Relaxed point defects in HgCdO2 (C2/m)

Each is one defect in a periodic cell, named by the atoms that it adds and removes. Nearby atoms may have rearranged, and its site needn't be the most stable one. Unless it was free, the lattice is the bulk crystal's, which may come from another functional.

Hg in place of one O atom (Cd16Hg17O31, charge +2), loosely relaxed in r2SCAN:
64
Lattice="-4.7361 6.9451 -6.3433 -4.7361 -6.9451 -6.3433 -7.326 6.9451 5.8671" pbc="T T T"
Hg -8.429 -0.979 -10.984
Cd -10.119 1.775 -9.622
O -8.18 -1.623 -8.534
O -11.181 3.464 -8.55
O -8.19 1.762 -8.409
Hg -13.565 5.17 -6.846
Hg -7.738 -1.704 -6.558
Hg -10.725 0.015 -6.62
Hg -10.769 3.463 -6.605
Hg -10.771 6.916 -6.6
Hg -7.797 1.775 -6.44
Hg -7.748 5.164 -6.443
Hg -4.805 3.442 -6.321
O -13.461 5.269 -4.803
O -10.358 0.015 -4.67
O -10.391 3.47 -4.654
O -10.344 6.948 -4.657
O -13.331 8.686 -4.726
O -7.277 -1.757 -4.627
O -7.251 8.604 -4.575
O -7.347 1.747 -4.506
O -7.365 5.129 -4.48
O -4.301 -3.547 -4.41
O -4.342 -0.01 -4.311
O -4.378 3.581 -4.349
Cd -11.443 1.748 -3.582
Cd -11.362 5.206 -3.553
Cd -8.326 -3.493 -3.513
Cd -8.4 -0.019 -3.47
Cd -11.306 8.726 -3.523
Cd -8.504 3.392 -3.387
Cd -8.385 6.913 -3.449
Cd -5.371 -1.775 -3.282
Cd -5.437 1.671 -3.253
Cd -14.128 7.144 -3.294
Cd -2.349 3.434 -3.144
Cd -5.678 4.968 -2.985
O -9.368 -1.781 -2.411
O -12.48 3.538 -2.443
O -12.218 6.95 -2.362
O -9.344 8.673 -2.373
O -12.471 10.389 -2.41
O -9.534 1.655 -2.277
O -9.418 5.192 -2.313
O -6.342 6.949 -2.259
O -6.491 -0.088 -2.194
O -3.499 1.788 -2.085
O -6.616 3.234 -2.057
O -3.42 -1.743 -2.049
Hg -12.051 3.481 -0.494
Hg -9.006 5.193 -0.366
Hg -11.944 6.936 -0.398
Hg -9.009 8.71 -0.416
Hg -9.065 1.689 -0.337
Hg -3.05 1.739 -0.152
Hg -0.308 0.27 -0.051
Hg -6.106 3.376 -0.135
O -8.67 8.729 1.542
O -8.602 5.21 1.582
O -5.587 3.531 1.761
Cd -9.717 6.954 2.648
Cd -9.668 3.515 2.679
Cd -6.677 5.246 2.85
O -7.821 7.016 3.794

Hg in place of one O atom (Cd16Hg17O31, charge +1, atomic moments summing to 0.8 μB), loosely relaxed in r2SCAN:
64
Lattice="-4.7361 6.9451 -6.3433 -4.7361 -6.9451 -6.3433 -7.326 6.9451 5.8671" pbc="T T T"
Hg -8.495 -0.909 -11.206
Cd -10.136 1.783 -9.689
O -8.165 -1.665 -8.484
O -8.183 1.704 -8.455
O -11.165 3.452 -8.533
Hg -13.509 5.154 -6.81
Hg -10.703 0.011 -6.647
Hg -10.738 3.43 -6.59
Hg -10.759 6.922 -6.592
Hg -7.734 -1.733 -6.513
Hg -7.78 1.737 -6.488
Hg -7.708 5.175 -6.429
Hg -4.799 3.421 -6.329
O -13.295 5.223 -4.786
O -10.347 -0.006 -4.694
O -10.314 6.951 -4.654
O -13.336 8.657 -4.741
O -7.282 -1.75 -4.577
O -10.353 3.423 -4.642
O -7.337 1.733 -4.546
O -7.327 5.145 -4.465
O -7.392 8.686 -4.525
O -4.297 -3.494 -4.39
O -4.383 3.494 -4.361
O -4.314 -0.026 -4.319
Cd -11.439 1.714 -3.551
Cd -14.41 3.471 -3.647
Cd -11.333 5.187 -3.552
Cd -8.402 -0.015 -3.471
Cd -11.329 8.698 -3.522
Cd -8.365 -3.468 -3.438
Cd -8.46 3.398 -3.404
Cd -8.373 6.921 -3.421
Cd -14.16 7.024 -3.392
Cd -5.365 -1.763 -3.259
Cd -5.432 1.669 -3.274
Cd -5.575 4.977 -3.03
O -9.37 -1.763 -2.367
O -12.469 3.532 -2.439
O -12.263 6.936 -2.366
O -12.477 10.366 -2.417
O -9.498 1.671 -2.298
O -9.406 5.19 -2.316
O -6.315 6.952 -2.287
O -9.388 8.66 -2.325
O -6.487 -0.07 -2.186
O -3.517 1.809 -2.089
O -6.589 3.28 -2.069
O -3.409 -1.753 -2.03
Hg -12.032 3.542 -0.487
Hg -9.066 1.676 -0.352
Hg -9.013 5.179 -0.364
Hg -11.957 6.924 -0.404
Hg -9.036 8.698 -0.371
Hg -3.208 1.828 -0.117
Hg -6.122 3.403 -0.135
Hg -0.592 0.619 -0.045
O -8.609 5.185 1.58
O -8.665 8.721 1.578
O -5.61 3.522 1.77
Cd -9.668 3.486 2.684
Cd -9.695 6.949 2.687
Cd -6.676 5.232 2.865
O -7.77 6.938 3.794

Cd in place of one O atom (Cd17Hg16O31, charge +2), loosely relaxed in r2SCAN:
64
Lattice="-4.7361 6.9451 -6.3433 -4.7361 -6.9451 -6.3433 -7.326 6.9451 5.8671" pbc="T T T"
Cd -8.378 -1.172 -10.854
Cd -10.121 1.763 -9.657
O -8.204 -1.599 -8.581
O -11.175 3.463 -8.566
O -8.2 1.764 -8.422
Hg -13.575 5.199 -6.86
Hg -7.744 -1.686 -6.601
Hg -10.73 0.026 -6.62
Hg -10.777 3.461 -6.617
Hg -7.798 1.782 -6.452
Hg -7.754 5.175 -6.444
Hg -4.842 -6.782 -6.334
Hg -4.83 3.445 -6.322
O -13.477 5.282 -4.813
O -7.272 -1.747 -4.673
O -10.353 0.025 -4.674
O -10.414 3.464 -4.662
O -10.359 6.957 -4.66
O -13.321 8.711 -4.744
O -7.272 8.613 -4.556
O -7.333 1.76 -4.52
O -7.399 5.132 -4.477
O -4.302 -3.537 -4.414
O -4.327 0 -4.307
O -4.391 3.614 -4.347
Cd -11.45 1.736 -3.566
Cd -11.367 5.209 -3.561
Cd -8.323 -3.48 -3.523
Cd -8.389 -0.014 -3.497
Cd -11.302 8.738 -3.52
Cd -8.524 3.385 -3.401
Cd -8.405 6.929 -3.446
Cd -5.368 -1.773 -3.295
Cd -14.11 7.191 -3.314
Cd -5.431 1.666 -3.245
Cd -2.331 3.398 -3.117
Cd -5.759 4.966 -2.963
O -9.363 -1.767 -2.427
O -12.477 3.55 -2.444
O -12.218 6.951 -2.359
O -9.353 8.693 -2.363
O -12.488 10.382 -2.412
O -9.528 1.648 -2.292
O -9.418 5.191 -2.315
O -6.357 6.958 -2.257
O -6.493 -0.099 -2.202
O -3.493 1.78 -2.072
O -3.423 -1.74 -2.05
O -6.631 3.204 -2.046
Hg -12.055 3.483 -0.496
Hg -9.063 1.696 -0.353
Hg -9.01 5.198 -0.366
Hg -11.941 6.94 -0.393
Hg -9.017 8.715 -0.407
Hg -6.039 -0.03 -0.263
Hg -3.02 1.719 -0.142
Hg -6.111 3.372 -0.125
O -8.671 8.716 1.55
O -8.6 5.22 1.581
O -5.592 3.55 1.768
Cd -9.675 3.528 2.668
Cd -9.699 6.948 2.68
Cd -6.685 5.265 2.859
O -7.809 7.023 3.846

One Cd vacancy (Cd31Hg32O64, charge -2), relaxed in r2SCAN:
127
Lattice="0 13.8902 0 -12.0621 6.9451 -0.4762 -2.5899 6.9451 12.2105" pbc="T T T"
Hg -12.057 13.891 -0.453
Hg -12.058 17.364 -0.453
Hg -9.08 12.137 -0.308
Hg -9.047 15.628 -0.302
Hg -9.08 19.116 -0.308
Hg -6.037 13.883 -0.217
Hg -6.038 17.37 -0.217
O -11.429 10.777 1.306
O -11.437 20.482 1.316
O -11.643 13.928 1.491
O -11.645 17.323 1.491
O -8.634 8.68 1.576
O -8.613 12.157 1.629
O -8.622 15.627 1.638
O -8.614 19.096 1.628
O -5.614 6.95 1.694
O -5.615 10.407 1.693
O -5.615 13.886 1.726
O -5.615 17.364 1.725
O -2.597 5.223 1.794
O -2.612 8.677 1.808
O -2.598 12.132 1.794
O -2.658 15.62 1.758
Cd -9.758 10.381 2.72
Cd -9.702 13.877 2.713
Cd -9.703 17.381 2.713
Cd -9.759 20.877 2.723
Cd -6.679 5.209 2.815
Cd -6.698 8.681 2.795
Cd -6.68 12.154 2.814
Cd -6.66 15.627 2.834
Cd -3.599 3.431 2.906
Cd -3.654 6.928 2.916
Cd -3.656 10.431 2.916
Cd -3.601 13.927 2.909
Cd -0.646 5.16 3.052
Cd -0.648 8.681 3.053
Cd -0.65 12.203 3.054
O -10.76 12.176 3.835
O -10.746 15.631 3.821
O -10.761 19.085 3.835
O -7.742 6.944 3.904
O -10.7 8.687 3.872
O -7.744 10.422 3.903
O -7.743 13.901 3.936
O -7.743 17.358 3.935
O -4.744 5.212 4.001
O -4.736 8.681 3.991
O -4.746 12.15 4
O -1.712 6.984 4.138
O -1.715 10.379 4.138
O -4.724 15.628 4.053
O -1.921 3.825 4.314
O -1.932 13.527 4.326
Hg -7.319 6.938 5.846
Hg -10.286 8.684 5.798
Hg -7.32 10.425 5.845
Hg -10.347 12.154 5.778
Hg -10.337 15.628 5.765
Hg -10.348 19.101 5.777
Hg -4.278 5.192 5.937
Hg -4.31 8.68 5.931
Hg -4.278 12.17 5.936
Hg -7.317 13.892 5.875
Hg -7.317 17.362 5.875
Hg -4.283 15.627 5.991
Hg -1.3 6.944 6.082
Hg -1.3 10.417 6.081
Hg -1.313 3.522 6.158
Hg -1.314 13.838 6.165
O -12.936 13.875 7.557
O -12.934 17.374 7.556
O -12.91 20.864 7.636
O -12.912 24.277 7.63
O -9.932 12.152 7.727
O -9.932 15.624 7.715
O -9.931 19.096 7.726
O -6.92 10.426 7.795
O -6.907 13.892 7.823
O -6.906 17.356 7.822
O -6.918 20.822 7.796
O -9.928 22.569 7.765
O -3.887 8.679 7.873
O -3.877 12.166 7.896
O -3.878 15.625 7.946
O -3.877 19.085 7.897
Cd -13.998 22.572 8.716
Cd -11.005 13.885 8.815
Cd -11.005 17.368 8.814
Cd -10.992 24.307 8.849
Cd -7.973 8.682 8.92
Cd -7.974 12.151 8.92
Cd -7.973 15.626 8.92
Cd -7.973 19.101 8.919
Cd -10.99 20.836 8.852
Cd -4.955 6.946 8.991
Cd -4.956 10.417 8.988
Cd -4.942 13.885 9.024
Cd -4.942 17.368 9.024
Cd -1.949 8.681 9.124
Cd -1.943 5.208 9.158
Cd -1.942 12.154 9.158
O -12.07 12.168 9.943
O -12.069 15.628 9.893
O -12.069 19.087 9.943
O -9.028 10.431 10.044
O -9.041 13.897 10.017
O -9.04 17.361 10.016
O -9.027 20.827 10.044
O -12.059 22.574 9.966
O -6.018 8.684 10.075
O -6.016 12.156 10.113
O -6.015 15.629 10.125
O -6.015 19.101 10.113
O -3.034 6.976 10.21
O -3.036 10.389 10.204
O -3.013 13.879 10.284
O -3.012 17.378 10.283
Hg -14.634 17.414 11.676
Hg -14.635 27.731 11.682
Hg -11.664 15.627 11.849
Hg -8.63 13.892 11.965
Hg -8.631 17.36 11.964
Hg -5.661 22.57 12.042
Hg -5.599 12.152 12.062
Hg -5.61 15.625 12.074
Hg -5.6 19.099 12.062

One interstitial O atom (Cd32Hg32O65, charge -2), loosely relaxed in r2SCAN:
129
Lattice="0 13.8902 0 -12.0621 6.9451 -0.4762 -2.5899 6.9451 12.2105" pbc="T T T"
Hg -12.045 10.425 -0.467
Hg -12.046 13.887 -0.468
Hg -9.028 5.21 -0.332
Hg -9.043 8.709 -0.288
Hg -9.052 12.154 -0.311
Hg -9.046 15.6 -0.29
Hg -6.029 6.962 -0.209
Hg -6.036 10.425 -0.193
Hg -6.038 13.88 -0.194
Hg -6.031 17.345 -0.21
Hg -3.021 5.209 -0.079
Hg -3.03 8.676 -0.082
Hg -3.029 15.628 -0.084
Hg -3.041 12.153 -0.05
O -11.244 17.367 1.298
O -11.244 20.819 1.301
O -11.208 10.427 1.362
O -11.21 13.865 1.361
O -8.241 12.145 1.538
O -8.243 19.091 1.531
O -5.213 6.955 1.626
O -8.229 8.675 1.554
O -8.231 15.616 1.552
O -5.216 17.332 1.625
O -5.231 10.41 1.657
O -5.232 13.878 1.656
O -2.198 5.199 1.756
O -2.232 8.666 1.755
O -2.221 12.144 1.785
O -2.23 15.62 1.753
Cd -12.26 8.649 2.484
Cd -12.259 15.655 2.481
Cd -12.27 19.096 2.488
Cd -12.291 12.151 2.581
Cd -9.274 6.937 2.675
Cd -9.274 10.412 2.697
Cd -9.276 13.887 2.696
Cd -9.273 17.361 2.674
Cd -6.27 5.203 2.769
Cd -6.244 8.664 2.813
Cd -6.257 12.148 2.806
Cd -6.246 15.631 2.812
Cd -3.231 10.401 2.927
Cd -3.233 13.893 2.925
Cd -3.216 3.486 2.968
Cd -3.212 6.916 2.974
O -10.314 8.66 3.777
O -10.314 12.151 3.8
O -10.314 15.642 3.774
O -10.333 19.095 3.773
O -4.368 5.201 3.943
O -7.317 6.946 3.91
O -7.299 10.414 3.919
O -7.301 13.887 3.918
O -7.316 17.355 3.908
O -1.197 3.385 4.047
O -1.191 7.034 4.05
O -4.281 8.675 4.033
O -4.29 12.149 4.029
O -4.283 15.623 4.032
O -1.248 10.44 4.109
O -1.249 13.869 4.108
Hg -13.235 14.05 5.61
Hg -13.33 17.363 5.631
Hg -13.332 20.84 5.63
Hg -13.242 24.159 5.606
Hg -10.378 12.154 5.8
Hg -10.37 15.632 5.777
Hg -10.356 19.098 5.77
Hg -10.371 22.567 5.779
Hg -7.328 10.415 5.91
Hg -7.33 13.892 5.909
Hg -7.33 17.372 5.91
Hg -7.331 20.826 5.912
Hg -4.294 8.658 6.028
Hg -4.308 12.153 6.02
Hg -4.298 15.648 6.028
Hg -4.523 19.094 5.974
O -2.334 5.219 6.449
O -13.375 17.411 7.633
O -13.378 20.798 7.631
O -13.237 24.09 7.648
O -13.236 14.119 7.652
O -10.361 12.158 7.789
O -10.347 15.65 7.777
O -10.378 19.103 7.767
O -10.349 22.556 7.779
O -7.353 10.427 7.903
O -7.352 13.886 7.902
O -7.399 17.348 7.905
O -7.401 20.854 7.906
O -4.355 8.694 8.018
O -4.35 12.156 8.012
O -4.357 15.619 8.018
O -4.674 19.101 8.007
Cd -2.403 19.106 8.734
Cd -11.42 13.908 8.911
Cd -11.425 17.365 8.88
Cd -11.427 20.846 8.88
Cd -11.423 24.304 8.909
Cd -8.409 12.159 9.01
Cd -8.411 15.633 9.005
Cd -8.413 19.103 8.999
Cd -8.413 22.573 9.006
Cd -5.389 10.421 9.125
Cd -5.389 13.896 9.125
Cd -2.362 8.705 9.215
Cd -2.369 12.161 9.226
Cd -2.362 15.618 9.212
Cd -5.416 17.368 9.156
Cd -5.417 20.838 9.153
O -12.447 12.163 10.05
O -12.446 19.109 10.049
O -12.448 15.675 10.089
O -12.452 22.544 10.088
O -9.427 10.422 10.155
O -9.426 13.902 10.156
O -9.443 17.375 10.175
O -9.446 20.837 10.175
O -3.359 6.896 10.267
O -6.428 8.697 10.28
O -6.417 12.162 10.285
O -6.428 15.626 10.28
O -3.351 17.442 10.261
O -3.403 10.431 10.381
O -3.402 13.901 10.38
O -6.499 19.107 10.354
Hg -14.613 13.833 11.631
Hg -14.609 24.373 11.627
